Relaxed structures from a DFT study of Cu substituting for Ru at the coincidence interface of RuAl(110) with N-terminated TiN(111)

They can include metastable forms and reference structures, such as a clean host or a free molecule. Learned potentials proposed many of the starting structures, and made any amorphous part.

A periodic cell (Al78CuN84Ru77Ti63), relaxed in r2SCAN with the first 68 atoms held:
303
Lattice="-2.9827 8.4365 0 -17.8964 -4.2182 0 0.0428 -0.6317 20.9972" pbc="T T T"
Ti -6.276 -0.769 17.341
Ti -1.321 0.802 17.264
Ti -15.205 1.019 17.34
Ti -4.257 1.421 17.283
Ti -18.213 1.636 17.342
Ti -11.225 5.445 17.327
Ti -3.301 6.458 17.33
Ti -16.229 -4.036 17.393
Ti -11.24 -2.417 17.398
Ti -17.233 -1.185 17.447
Ti -9.238 -0.168 17.371
Ti -12.188 0.432 17.402
Ti -7.21 2.055 17.411
Ti -16.2 3.789 17.416
Ti -5.223 4.242 17.444
Ti -8.235 4.855 17.353
Ti -6.272 7.06 17.384
Ti -14.247 -1.791 17.511
Ti -10.185 2.658 17.452
Ti -13.209 3.204 17.458
Ti -2.273 3.633 17.485
N -17.883 -4.485 18.329
N -19.894 1.172 18.316
N -3.921 3.05 18.325
N -17.866 3.3 18.32
N -6.909 3.782 18.322
N -18.877 -1.853 18.401
N -2.942 0.342 18.428
N -14.887 2.618 18.404
N -9.933 4.431 18.433
N -4.916 5.973 18.383
N -15.898 -2.361 18.492
N -10.828 -0.698 18.526
N -16.986 0.495 18.493
N -5.899 0.877 18.505
N -8.864 1.602 18.53
N -11.845 2.06 18.506
N -12.892 4.904 18.521
N -12.853 -2.908 18.565
N -7.933 -1.406 18.616
N -13.88 -0.031 18.613
N -7.905 6.545 18.618
Ru -12.301 -0.96 19.931
Ru -15.267 -0.964 19.99
Ru -9.402 -0.799 20.03
Ru -6.415 -0.804 19.986
Al -1.974 1.276 20.005
Ru -18.279 -0.886 20.083
Ru -3.489 -0.833 20.1
Al -13.861 1.266 20.127
Ru -9.4 3.31 20.069
Ru -12.399 3.364 20.076
Al -10.833 5.459 20.068
Al -16.813 -3.007 20.161
Al -10.811 -3.02 20.215
Al -19.839 1.221 20.199
Al -16.813 1.253 20.227
Al -10.934 1.277 20.153
Al -7.927 1.266 20.227
Al -4.974 1.277 20.187
Ru -18.278 3.332 20.22
Ru -3.528 3.348 20.229
Ru -15.349 3.351 20.187
Ru -6.46 3.392 20.171
Al -7.901 5.463 20.235
Al -4.966 5.511 20.235
Ru -3.383 7.598 20.181
Al -13.825 -3.034 20.267
Ru -18.416 -2.35 1.169
Ru -15.415 -2.353 1.219
Ru -12.383 -2.328 1.227
Al -13.911 -0.253 1.244
Al -16.881 -0.248 1.248
Ru -15.367 1.84 1.181
Ru -12.413 1.841 1.158
Ru -9.447 1.842 1.209
Ru -18.375 1.871 1.209
Ru -6.46 1.873 1.222
Ru -3.459 1.903 1.184
Al -13.865 3.979 1.244
Al -10.916 3.974 1.208
Ru -12.385 6.121 1.184
Ru -9.459 6.106 1.158
Ru -3.483 6.086 1.217
Al -10.93 -0.237 1.262
Al -7.912 -0.232 1.28
Al -4.965 -0.222 1.277
Al -2.03 -0.233 1.265
Al -19.907 3.976 1.31
Al -16.867 3.979 1.318
Al -7.976 3.98 1.28
Al -1.94 3.992 1.274
Ru -6.479 6.101 1.252
Al -4.992 3.994 1.355
Al -16.924 -2.341 3.328
Al -13.901 -2.345 3.337
Al -10.899 -2.345 3.334
Ru -15.407 -0.236 3.337
Ru -12.415 -0.234 3.34
Al -19.88 1.887 3.349
Al -16.89 1.88 3.329
Al -13.903 1.871 3.317
Al -10.931 1.872 3.327
Al -7.935 1.879 3.345
Al -4.953 1.888 3.345
Al -1.996 1.885 3.333
Ru -15.379 3.983 3.347
Ru -12.404 3.98 3.317
Ru -9.446 3.986 3.34
Al -10.919 6.095 3.324
Al -7.962 6.098 3.346
Ru -18.389 -0.228 3.36
Ru -9.427 -0.234 3.358
Ru -6.448 -0.227 3.359
Ru -3.481 -0.218 3.366
Ru -0.513 -0.223 3.366
Ru -18.387 3.992 3.37
Ru -6.468 3.987 3.389
Ru -3.465 3.992 3.387
Al -4.972 6.1 3.364
Ru -15.402 -2.338 5.426
Ru -12.399 -2.339 5.439
Ru -9.429 -2.34 5.445
Al -13.912 -0.23 5.449
Ru -15.406 1.885 5.442
Ru -12.429 1.886 5.424
Ru -9.416 1.888 5.428
Ru -9.451 6.101 5.447
Ru -18.419 -2.322 5.452
Al -16.904 -0.224 5.471
Al -10.923 -0.221 5.452
Al -7.92 -0.219 5.475
Al -4.978 -0.222 5.483
Al -2.01 -0.215 5.482
Ru -18.388 1.891 5.47
Ru -6.439 1.892 5.482
Ru -3.492 1.906 5.49
Al -19.888 4.004 5.465
Al -16.865 3.997 5.466
Al -13.901 3.99 5.462
Al -10.941 3.986 5.461
Al -7.945 4.002 5.484
Al -4.961 4.012 5.508
Al -2.001 4.009 5.507
Ru -6.463 6.111 5.479
Ru -3.475 6.113 5.477
Al -16.907 -2.32 7.478
Al -13.879 -2.324 7.493
Al -10.885 -2.33 7.541
Al -13.95 1.88 7.521
Al -10.904 1.881 7.455
Al -7.908 1.908 7.543
Al -10.939 6.097 7.536
Al -8.024 6.101 7.529
Ru -3.52 -0.251 7.644
Ru -18.421 -0.191 7.619
Ru -15.407 -0.217 7.582
Ru -12.411 -0.218 7.574
Ru -9.413 -0.223 7.554
Ru -0.513 -0.217 7.583
Al -19.879 1.912 7.589
Al -16.904 1.896 7.554
Al -4.978 1.917 7.626
Al -2.044 1.899 7.565
Ru -18.358 4.006 7.574
Ru -15.374 4.001 7.628
Ru -12.442 3.973 7.607
Ru -9.441 3.998 7.587
Al -4.932 6.131 7.579
Ru -6.435 -0.226 7.663
Ru -6.44 4.057 7.664
Ru -3.5 4.054 7.709
Al -10.889 -0.256 9.547
Al -19.87 4.095 9.526
Cu -6.568 6.111 9.516
Ru -12.458 -2.357 9.621
Ru -18.396 -2.318 9.6
Ru -15.451 -2.305 9.582
Al -16.916 -0.24 9.561
Al -13.897 -0.208 9.59
Al -7.958 -0.215 9.575
Al -2.034 -0.192 9.567
Ru -9.393 1.849 9.638
Ru -12.328 1.879 9.569
Al -10.909 3.942 9.598
Al -16.914 4.03 9.647
Al -7.959 3.997 9.602
Ru -9.406 -2.359 9.721
Ru -15.427 1.902 9.702
Ru -3.451 1.866 9.737
Al -1.981 3.968 9.677
Al -5.048 -0.247 9.757
Ru -18.422 1.969 9.809
Ru -6.45 1.952 9.754
Al -13.873 3.96 9.784
Al -4.937 4.088 9.78
Ru -9.552 6.021 9.814
Ru -3.365 6.269 9.93
N -7.944 -1.322 11.191
N 0.022 -0.337 11.237
N -19.806 0.998 11.207
N -5.011 5.793 11.209
N -7.914 6.587 11.197
N -2.943 0.273 11.252
N -16.767 0.498 11.303
N -3.974 3.144 11.301
N -17.831 3.348 11.315
N -6.976 3.621 11.255
N -9.958 4.334 11.275
N -18.842 -1.657 11.406
N -10.923 -0.784 11.386
N -5.902 0.765 11.354
N -14.864 2.836 11.405
N -12.906 4.864 11.37
N -12.872 -2.977 11.465
N -15.867 -2.325 11.485
N -13.844 -0.187 11.477
N -8.929 1.419 11.476
N -11.924 2.149 11.475
Ti -10.62 0.957 12.344
Ti -13.571 1.57 12.314
Ti -2.618 1.979 12.344
Ti -19.494 2.751 12.27
Ti -6.599 5.405 12.294
Ti -4.608 7.575 12.335
Ti -14.519 -3.421 12.417
Ti -17.526 -2.822 12.38
Ti -9.57 -1.857 12.432
Ti -15.52 -0.652 12.445
Ti -7.603 0.347 12.448
Ti -16.506 2.163 12.356
Ti -5.649 2.53 12.352
Ti -8.636 3.148 12.391
Ti -3.645 4.755 12.41
Ti -9.568 5.979 12.445
Ti -12.538 -1.258 12.46
Ti -4.607 -0.261 12.457
Ti -18.531 -0.057 12.483
Ti -11.589 3.78 12.513
Ti -14.521 4.396 12.539
N -1.313 0.806 13.628
N -4.282 1.433 13.647
N -18.186 1.653 13.641
N -5.272 4.223 13.629
N -8.247 4.836 13.637
N -3.28 6.444 13.596
N -6.27 7.02 13.614
N -16.217 -4.027 13.676
N -14.208 -1.806 13.744
N -17.192 -1.193 13.693
N -6.277 -0.796 13.685
N -9.249 -0.189 13.717
N -12.218 0.422 13.736
N -15.199 1.04 13.698
N -7.257 2.026 13.673
N -10.237 2.627 13.71
N -13.212 3.224 13.745
N -2.288 3.634 13.658
N -16.201 3.835 13.74
N -11.227 5.46 13.695
N -11.218 -2.379 13.75
Ti -17.863 -4.557 14.812
Ti -2.966 0.256 14.835
Ti -15.88 -2.307 14.937
Ti -18.875 -1.717 14.872
Ti -7.904 -1.326 14.911
Ti -10.862 -0.723 14.929
Ti -13.869 -0.134 14.934
Ti -16.857 0.483 14.904
Ti -5.946 0.878 14.891
Ti -19.854 1.105 14.868
Ti -8.908 1.499 14.925
Ti -11.895 2.095 14.934
Ti -14.861 2.697 14.931
Ti -3.927 3.1 14.861
Ti -17.855 3.286 14.87
Ti -6.925 3.717 14.857
Ti -9.904 4.329 14.906
Ti -4.982 5.923 14.851
Ti -7.936 6.521 14.878
Ti -12.888 -2.907 14.981
Ti -12.872 4.941 14.955
N -1.643 -0.859 16.04
N -14.532 -3.438 16.128
N -17.533 -2.859 16.06
N -4.613 -0.262 16.098
N -18.535 -0.067 16.102
N -7.589 0.371 16.145
N -13.545 1.544 16.148
N -2.627 1.968 16.054
N -16.539 2.16 16.107
N -5.604 2.579 16.077
N -19.53 2.788 16.053
N -8.579 3.186 16.112
N -11.558 3.761 16.142
N -3.62 4.773 16.054
N -6.592 5.394 16.074
N -9.564 5.999 16.109
N -9.566 -1.83 16.155
N -12.552 -1.249 16.189
N -15.542 -0.678 16.169
N -10.563 0.976 16.159
N -14.528 4.36 16.158

A periodic cell (Al78CuN84Ru77Ti63), relaxed in r2SCAN with the first 68 atoms held:
303
Lattice="-2.9827 8.4365 0 -17.8964 -4.2182 0 0.0428 -0.6317 20.9972" pbc="T T T"
Ti -6.276 -0.769 17.341
Ti -1.321 0.802 17.264
Ti -15.205 1.019 17.34
Ti -4.257 1.421 17.283
Ti -18.213 1.636 17.342
Ti -11.225 5.445 17.327
Ti -3.301 6.458 17.33
Ti -16.229 -4.036 17.393
Ti -11.24 -2.417 17.398
Ti -17.233 -1.185 17.447
Ti -9.238 -0.168 17.371
Ti -12.188 0.432 17.402
Ti -7.21 2.055 17.411
Ti -16.2 3.789 17.416
Ti -5.223 4.242 17.444
Ti -8.235 4.855 17.353
Ti -6.272 7.06 17.384
Ti -14.247 -1.791 17.511
Ti -10.185 2.658 17.452
Ti -13.209 3.204 17.458
Ti -2.273 3.633 17.485
N -17.883 -4.485 18.329
N -19.894 1.172 18.316
N -3.921 3.05 18.325
N -17.866 3.3 18.32
N -6.909 3.782 18.322
N -18.877 -1.853 18.401
N -2.942 0.342 18.428
N -14.887 2.618 18.404
N -9.933 4.431 18.433
N -4.916 5.973 18.383
N -15.898 -2.361 18.492
N -10.828 -0.698 18.526
N -16.986 0.495 18.493
N -5.899 0.877 18.505
N -8.864 1.602 18.53
N -11.845 2.06 18.506
N -12.892 4.904 18.521
N -12.853 -2.908 18.565
N -7.933 -1.406 18.616
N -13.88 -0.031 18.613
N -7.905 6.545 18.618
Ru -12.301 -0.96 19.931
Ru -15.267 -0.964 19.99
Ru -9.402 -0.799 20.03
Ru -6.415 -0.804 19.986
Al -1.974 1.276 20.005
Ru -18.279 -0.886 20.083
Ru -3.489 -0.833 20.1
Al -13.861 1.266 20.127
Ru -9.4 3.31 20.069
Ru -12.399 3.364 20.076
Al -10.833 5.459 20.068
Al -16.813 -3.007 20.161
Al -10.811 -3.02 20.215
Al -19.839 1.221 20.199
Al -16.813 1.253 20.227
Al -10.934 1.277 20.153
Al -7.927 1.266 20.227
Al -4.974 1.277 20.187
Ru -18.278 3.332 20.22
Ru -3.528 3.348 20.229
Ru -15.349 3.351 20.187
Ru -6.46 3.392 20.171
Al -7.901 5.463 20.235
Al -4.966 5.511 20.235
Ru -3.383 7.598 20.181
Al -13.825 -3.034 20.267
Ru -15.414 -2.355 1.22
Ru -18.413 -2.349 1.167
Ru -12.384 -2.328 1.228
Al -13.912 -0.254 1.245
Al -16.877 -0.247 1.249
Ru -15.366 1.84 1.182
Ru -12.414 1.84 1.158
Ru -9.449 1.841 1.207
Ru -18.374 1.874 1.206
Ru -6.46 1.872 1.218
Ru -3.456 1.903 1.181
Al -13.867 3.979 1.245
Al -10.92 3.973 1.206
Ru -12.386 6.119 1.184
Ru -9.461 6.104 1.154
Ru -6.479 6.102 1.248
Ru -3.48 6.088 1.211
Al -10.932 -0.238 1.263
Al -7.914 -0.233 1.275
Al -4.964 -0.222 1.273
Al -2.027 -0.231 1.261
Al -19.904 3.978 1.311
Al -16.866 3.98 1.322
Al -7.978 3.98 1.275
Al -4.99 3.995 1.348
Al -1.935 3.993 1.271
Al -16.922 -2.34 3.328
Al -13.901 -2.345 3.337
Al -10.9 -2.344 3.335
Ru -15.405 -0.235 3.342
Ru -12.416 -0.234 3.342
Al -19.879 1.887 3.345
Al -16.888 1.881 3.329
Al -13.905 1.872 3.321
Al -10.934 1.871 3.325
Al -7.937 1.876 3.34
Al -4.952 1.886 3.331
Al -1.989 1.887 3.33
Ru -12.407 3.979 3.319
Ru -9.449 3.983 3.33
Al -10.919 6.093 3.325
Al -7.969 6.095 3.332
Al -4.961 6.099 3.349
Ru -18.382 -0.226 3.356
Ru -9.427 -0.235 3.356
Ru -6.449 -0.229 3.35
Ru -3.476 -0.222 3.361
Ru -0.51 -0.22 3.362
Ru -18.387 3.993 3.377
Ru -15.379 3.984 3.353
Ru -6.468 3.986 3.377
Ru -3.461 3.992 3.375
Ru -15.399 -2.331 5.426
Ru -12.399 -2.339 5.443
Ru -9.426 -2.342 5.444
Ru -15.41 1.89 5.445
Ru -12.426 1.885 5.426
Ru -9.419 1.886 5.424
Ru -9.442 6.098 5.447
Ru -6.459 6.109 5.444
Ru -18.41 -2.322 5.465
Al -16.905 -0.22 5.475
Al -13.912 -0.225 5.458
Al -10.921 -0.225 5.453
Al -7.918 -0.223 5.466
Al -4.974 -0.225 5.471
Al -2 -0.214 5.477
Ru -18.388 1.9 5.461
Ru -6.438 1.89 5.465
Ru -3.496 1.896 5.464
Al -19.891 4.009 5.474
Al -16.875 4 5.484
Al -13.9 3.99 5.47
Al -10.938 3.985 5.458
Al -7.949 3.996 5.46
Al -4.951 4.009 5.48
Al -1.991 4.007 5.486
Ru -3.472 6.118 5.47
Al -16.91 -2.308 7.468
Al -13.889 -2.322 7.492
Al -10.881 -2.335 7.541
Al -13.944 1.883 7.52
Al -10.893 1.875 7.457
Al -7.906 1.889 7.525
Al -2.054 1.903 7.512
Al -10.922 6.09 7.532
Al -7.974 6.099 7.522
Al -4.949 6.12 7.543
Ru -15.413 -0.21 7.591
Ru -12.406 -0.217 7.581
Ru -9.406 -0.235 7.553
Ru -6.429 -0.238 7.641
Ru -3.51 -0.247 7.611
Ru -0.522 -0.196 7.629
Al -19.883 1.921 7.571
Al -16.92 1.914 7.554
Al -4.968 1.898 7.584
Ru -18.39 4.018 7.601
Ru -15.378 4.004 7.629
Ru -12.429 3.97 7.614
Ru -9.425 3.996 7.58
Ru -6.436 4.03 7.593
Ru -18.424 -0.187 7.65
Ru -3.471 4.035 7.659
Cu -18.416 -2.281 9.499
Ru -12.468 -2.36 9.608
Ru -15.489 -2.3 9.575
Al -10.88 -0.275 9.557
Al -16.908 -0.174 9.563
Al -13.896 -0.198 9.589
Al -7.94 -0.233 9.567
Al -2.072 -0.211 9.573
Ru -9.372 1.835 9.632
Ru -12.314 1.885 9.566
Al -10.871 3.951 9.604
Al -7.913 3.95 9.572
Al -19.931 4.075 9.588
Ru -9.38 -2.37 9.704
Al -5.016 -0.234 9.722
Ru -15.429 1.93 9.689
Ru -6.423 1.917 9.711
Ru -3.43 1.864 9.704
Al -16.935 4.034 9.652
Al -4.908 3.953 9.657
Al -1.983 3.971 9.703
Ru -18.477 1.991 9.802
Al -13.865 3.973 9.783
Ru -9.425 6.025 9.809
Ru -6.447 6.024 9.766
Ru -3.543 6.207 9.89
N -7.934 -1.334 11.175
N -1.954 5.241 11.197
N -7.911 6.614 11.187
N -18.848 -1.656 11.33
N -2.92 0.313 11.262
N -16.769 0.457 11.338
N -3.988 3.147 11.288
N -17.834 3.345 11.316
N -6.977 3.603 11.27
N -9.941 4.329 11.286
N -5.02 5.891 11.274
N -2.944 8.058 11.287
N -10.927 -0.771 11.403
N -5.907 0.778 11.356
N -14.861 2.831 11.402
N -12.902 4.865 11.37
N -12.872 -2.978 11.46
N -15.877 -2.337 11.476
N -13.854 -0.187 11.472
N -8.929 1.419 11.478
N -11.922 2.151 11.474
Ti -17.554 -2.806 12.332
Ti -10.619 0.962 12.347
Ti -13.569 1.566 12.316
Ti -2.627 1.999 12.331
Ti -5.657 2.544 12.342
Ti -19.463 2.752 12.318
Ti -14.516 -3.428 12.425
Ti -9.571 -1.855 12.418
Ti -18.51 -0.056 12.441
Ti -7.603 0.347 12.447
Ti -16.499 2.159 12.354
Ti -8.632 3.15 12.383
Ti -3.646 4.769 12.402
Ti -6.599 5.373 12.428
Ti -4.583 7.617 12.384
Ti -12.54 -1.258 12.454
Ti -15.525 -0.665 12.457
Ti -4.616 -0.241 12.467
Ti -11.586 3.784 12.508
Ti -14.521 4.399 12.539
Ti -9.561 5.975 12.455
N -1.31 0.835 13.633
N -4.278 1.44 13.65
N -18.187 1.642 13.637
N -2.289 3.651 13.643
N -5.276 4.226 13.638
N -3.287 6.443 13.617
N -6.27 7.034 13.64
N -16.222 -4.023 13.679
N -11.218 -2.379 13.747
N -14.208 -1.81 13.743
N -17.203 -1.196 13.682
N -6.273 -0.796 13.682
N -9.248 -0.191 13.715
N -12.222 0.422 13.737
N -15.198 1.036 13.7
N -7.258 2.02 13.68
N -10.237 2.624 13.714
N -13.209 3.224 13.744
N -16.201 3.831 13.736
N -8.25 4.833 13.651
N -11.226 5.462 13.692
Ti -17.857 -4.553 14.82
Ti -2.972 0.256 14.844
Ti -15.886 -2.314 14.931
Ti -18.877 -1.721 14.859
Ti -7.9 -1.325 14.908
Ti -10.86 -0.725 14.927
Ti -13.872 -0.138 14.936
Ti -16.871 0.488 14.893
Ti -5.939 0.877 14.885
Ti -19.861 1.1 14.868
Ti -8.912 1.494 14.926
Ti -11.899 2.094 14.937
Ti -14.861 2.697 14.929
Ti -3.94 3.103 14.856
Ti -17.849 3.28 14.873
Ti -6.927 3.707 14.868
Ti -9.895 4.326 14.907
Ti -4.983 5.923 14.874
Ti -7.941 6.528 14.889
Ti -12.891 -2.905 14.98
Ti -12.873 4.94 14.954
N -1.641 -0.854 16.046
N -14.532 -3.438 16.128
N -17.535 -2.855 16.061
N -4.615 -0.26 16.104
N -18.535 -0.067 16.1
N -7.59 0.37 16.144
N -13.546 1.544 16.148
N -2.63 1.975 16.051
N -16.537 2.157 16.108
N -5.606 2.577 16.081
N -19.528 2.787 16.053
N -8.581 3.183 16.115
N -11.557 3.762 16.14
N -3.619 4.774 16.058
N -6.594 5.393 16.081
N -9.566 5.999 16.112
N -9.565 -1.83 16.154
N -12.554 -1.25 16.19
N -15.544 -0.68 16.167
N -10.563 0.975 16.159
N -14.526 4.36 16.157

A periodic cell (Al78CuN84Ru77Ti63), relaxed in r2SCAN with the first 68 atoms held:
303
Lattice="-2.9827 8.4365 0 -17.8964 -4.2182 0 0.0428 -0.6317 20.9972" pbc="T T T"
Ti -6.276 -0.769 17.341
Ti -1.321 0.802 17.264
Ti -15.205 1.019 17.34
Ti -4.257 1.421 17.283
Ti -18.213 1.636 17.342
Ti -11.225 5.445 17.327
Ti -3.301 6.458 17.33
Ti -16.229 -4.036 17.393
Ti -11.24 -2.417 17.398
Ti -17.233 -1.185 17.447
Ti -9.238 -0.168 17.371
Ti -12.188 0.432 17.402
Ti -7.21 2.055 17.411
Ti -16.2 3.789 17.416
Ti -5.223 4.242 17.444
Ti -8.235 4.855 17.353
Ti -6.272 7.06 17.384
Ti -14.247 -1.791 17.511
Ti -10.185 2.658 17.452
Ti -13.209 3.204 17.458
Ti -2.273 3.633 17.485
N -17.883 -4.485 18.329
N -19.894 1.172 18.316
N -3.921 3.05 18.325
N -17.866 3.3 18.32
N -6.909 3.782 18.322
N -18.877 -1.853 18.401
N -2.942 0.342 18.428
N -14.887 2.618 18.404
N -9.933 4.431 18.433
N -4.916 5.973 18.383
N -15.898 -2.361 18.492
N -10.828 -0.698 18.526
N -16.986 0.495 18.493
N -5.899 0.877 18.505
N -8.864 1.602 18.53
N -11.845 2.06 18.506
N -12.892 4.904 18.521
N -12.853 -2.908 18.565
N -7.933 -1.406 18.616
N -13.88 -0.031 18.613
N -7.905 6.545 18.618
Ru -12.301 -0.96 19.931
Ru -15.267 -0.964 19.99
Ru -9.402 -0.799 20.03
Ru -6.415 -0.804 19.986
Al -1.974 1.276 20.005
Ru -18.279 -0.886 20.083
Ru -3.489 -0.833 20.1
Al -13.861 1.266 20.127
Ru -9.4 3.31 20.069
Ru -12.399 3.364 20.076
Al -10.833 5.459 20.068
Al -16.813 -3.007 20.161
Al -10.811 -3.02 20.215
Al -19.839 1.221 20.199
Al -16.813 1.253 20.227
Al -10.934 1.277 20.153
Al -7.927 1.266 20.227
Al -4.974 1.277 20.187
Ru -18.278 3.332 20.22
Ru -3.528 3.348 20.229
Ru -15.349 3.351 20.187
Ru -6.46 3.392 20.171
Al -7.901 5.463 20.235
Al -4.966 5.511 20.235
Ru -3.383 7.598 20.181
Al -13.825 -3.034 20.267
Ru -18.412 -2.358 1.166
Ru -15.411 -2.36 1.218
Ru -12.382 -2.336 1.229
Al -16.874 -0.255 1.246
Al -13.908 -0.26 1.246
Ru -15.365 1.833 1.181
Ru -12.412 1.834 1.16
Ru -9.448 1.833 1.208
Ru -18.372 1.864 1.206
Ru -6.461 1.862 1.219
Ru -3.457 1.893 1.179
Al -13.863 3.971 1.248
Al -10.918 3.965 1.21
Ru -12.385 6.11 1.185
Ru -9.462 6.095 1.154
Ru -6.48 6.091 1.247
Ru -3.48 6.081 1.211
Al -10.928 -0.245 1.266
Al -7.915 -0.241 1.281
Al -4.968 -0.232 1.273
Al -2.029 -0.241 1.259
Al -19.9 3.969 1.306
Al -16.863 3.971 1.318
Al -7.98 3.97 1.277
Al -4.991 3.984 1.347
Al -1.935 3.983 1.266
Al -16.916 -2.358 3.324
Al -13.898 -2.36 3.341
Al -10.895 -2.36 3.339
Ru -15.401 -0.251 3.339
Ru -12.412 -0.25 3.346
Al -19.872 1.87 3.339
Al -16.883 1.864 3.325
Al -13.9 1.858 3.317
Al -10.93 1.855 3.33
Al -7.941 1.859 3.344
Al -4.943 1.869 3.332
Al -1.989 1.867 3.327
Ru -12.401 3.964 3.326
Ru -9.448 3.966 3.335
Al -10.916 6.079 3.329
Al -7.971 6.077 3.334
Al -4.963 6.08 3.344
Ru -9.426 -0.251 3.363
Ru -18.38 -0.246 3.351
Ru -6.448 -0.246 3.357
Ru -3.478 -0.241 3.356
Ru -18.381 3.977 3.368
Ru -15.376 3.969 3.352
Ru -6.469 3.968 3.38
Ru -3.457 3.973 3.369
Ru -3.49 8.196 3.355
Ru -18.405 -2.352 5.446
Ru -15.402 -2.36 5.429
Ru -12.393 -2.363 5.444
Ru -9.419 -2.367 5.448
Ru -15.402 1.863 5.444
Ru -12.43 1.859 5.428
Ru -9.418 1.862 5.447
Ru -6.459 6.08 5.443
Al -13.91 -0.255 5.46
Al -4.966 -0.251 5.474
Al -16.899 -0.247 5.471
Al -10.917 -0.249 5.463
Al -7.917 -0.248 5.479
Al -2.004 -0.244 5.463
Ru -18.381 1.868 5.458
Ru -6.426 1.864 5.455
Ru -3.479 1.87 5.475
Al -19.884 3.976 5.457
Al -16.865 3.974 5.472
Al -13.892 3.967 5.477
Al -10.934 3.958 5.471
Al -7.952 3.968 5.469
Al -4.95 3.979 5.475
Al -1.984 3.978 5.479
Ru -9.439 6.071 5.455
Ru -3.47 6.084 5.455
Al -16.92 -2.353 7.484
Al -13.886 -2.352 7.487
Al -10.872 -2.368 7.543
Al -10.907 1.844 7.454
Al -16.909 1.872 7.547
Al -13.948 1.854 7.527
Al -7.882 1.855 7.491
Al -10.913 6.058 7.539
Al -7.974 6.064 7.525
Al -4.953 6.079 7.536
Ru -9.405 -0.252 7.602
Ru -6.417 -0.265 7.642
Ru -3.499 -0.279 7.613
Ru -0.519 -0.265 7.569
Ru -18.417 -0.216 7.616
Ru -15.412 -0.245 7.591
Ru -12.406 -0.248 7.587
Al -19.872 1.877 7.556
Al -4.963 1.868 7.584
Al -2.02 1.864 7.552
Ru -12.419 3.939 7.628
Ru -9.425 3.942 7.631
Ru -18.373 3.978 7.577
Ru -15.372 3.973 7.63
Ru -6.436 3.994 7.596
Ru -3.471 4.003 7.64
Cu -9.385 1.783 9.522
Al -19.914 4.022 9.528
Ru -18.397 -2.363 9.613
Ru -12.468 -2.406 9.608
Ru -15.461 -2.345 9.579
Al -16.926 -0.267 9.57
Al -10.906 -0.337 9.564
Al -7.922 -0.281 9.56
Al -13.902 -0.243 9.595
Al -2.047 -0.203 9.58
Ru -12.313 1.849 9.57
Al -10.869 3.921 9.645
Al -4.908 3.926 9.642
Al -16.932 3.989 9.631
Al -7.901 3.957 9.582
Ru -9.374 -2.407 9.704
Al -5.006 -0.256 9.729
Ru -3.452 1.84 9.709
Ru -15.462 1.874 9.699
Ru -6.45 1.884 9.713
Al -1.983 3.939 9.666
Ru -18.464 1.949 9.803
Al -13.868 3.923 9.789
Ru -9.423 6.001 9.816
Ru -6.433 6.011 9.765
Ru -3.544 6.167 9.867
N -7.938 -1.333 11.181
N -0.008 -0.325 11.23
N -1.961 5.235 11.181
N -7.911 6.619 11.183
N -2.958 0.301 11.274
N -16.753 0.485 11.309
N -4.007 3.143 11.288
N -17.839 3.346 11.306
N -7 3.59 11.263
N -9.921 4.334 11.305
N -5.018 5.899 11.27
N -18.848 -1.632 11.398
N -10.916 -0.749 11.412
N -5.92 0.781 11.364
N -8.967 1.469 11.426
N -14.852 2.828 11.391
N -12.896 4.857 11.371
N -12.866 -2.966 11.467
N -15.873 -2.315 11.478
N -13.841 -0.177 11.478
N -11.894 2.141 11.468
Ti -13.555 1.571 12.325
Ti -2.637 2.002 12.329
Ti -16.499 2.17 12.344
Ti -5.671 2.554 12.348
Ti -19.49 2.777 12.287
Ti -14.523 -3.416 12.402
Ti -17.536 -2.803 12.385
Ti -9.572 -1.859 12.424
Ti -7.632 0.367 12.397
Ti -10.601 0.96 12.376
Ti -8.651 3.148 12.409
Ti -3.654 4.774 12.394
Ti -6.605 5.382 12.424
Ti -4.603 7.623 12.398
Ti -12.536 -1.255 12.463
Ti -15.519 -0.649 12.454
Ti -4.623 -0.235 12.47
Ti -18.531 -0.032 12.456
Ti -11.576 3.776 12.509
Ti -14.514 4.4 12.529
Ti -9.575 5.989 12.465
N -1.316 0.844 13.638
N -18.191 1.662 13.63
N -2.297 3.659 13.645
N -5.283 4.231 13.635
N -3.288 6.455 13.605
N -6.279 7.039 13.642
N -16.221 -4.016 13.669
N -11.216 -2.377 13.746
N -14.207 -1.806 13.742
N -17.196 -1.178 13.693
N -6.287 -0.782 13.679
N -9.249 -0.18 13.704
N -12.221 0.429 13.739
N -15.198 1.046 13.697
N -4.287 1.446 13.655
N -7.269 2.023 13.676
N -10.234 2.629 13.723
N -13.207 3.227 13.743
N -16.2 3.836 13.732
N -8.254 4.84 13.652
N -11.228 5.466 13.692
Ti -17.865 -4.546 14.817
Ti -2.969 0.265 14.839
Ti -15.881 -2.306 14.932
Ti -18.88 -1.711 14.868
Ti -7.908 -1.315 14.906
Ti -10.866 -0.722 14.933
Ti -13.869 -0.129 14.935
Ti -16.868 0.494 14.897
Ti -5.95 0.879 14.883
Ti -19.866 1.119 14.859
Ti -8.909 1.501 14.927
Ti -11.898 2.1 14.944
Ti -14.861 2.699 14.929
Ti -3.944 3.112 14.856
Ti -17.856 3.293 14.863
Ti -6.926 3.714 14.874
Ti -9.9 4.336 14.914
Ti -4.982 5.929 14.864
Ti -7.941 6.532 14.886
Ti -12.889 -2.904 14.975
Ti -12.874 4.946 14.952
N -1.643 -0.851 16.046
N -14.532 -3.434 16.126
N -17.536 -2.85 16.06
N -4.618 -0.255 16.102
N -18.537 -0.058 16.099
N -7.591 0.373 16.145
N -13.548 1.547 16.149
N -2.632 1.979 16.052
N -16.54 2.164 16.105
N -5.608 2.581 16.08
N -19.529 2.794 16.052
N -8.582 3.188 16.117
N -11.557 3.765 16.143
N -3.621 4.779 16.056
N -6.596 5.399 16.08
N -9.566 6.007 16.112
N -9.566 -1.828 16.155
N -12.554 -1.249 16.19
N -15.545 -0.675 16.166
N -10.563 0.976 16.161
N -14.528 4.362 16.156
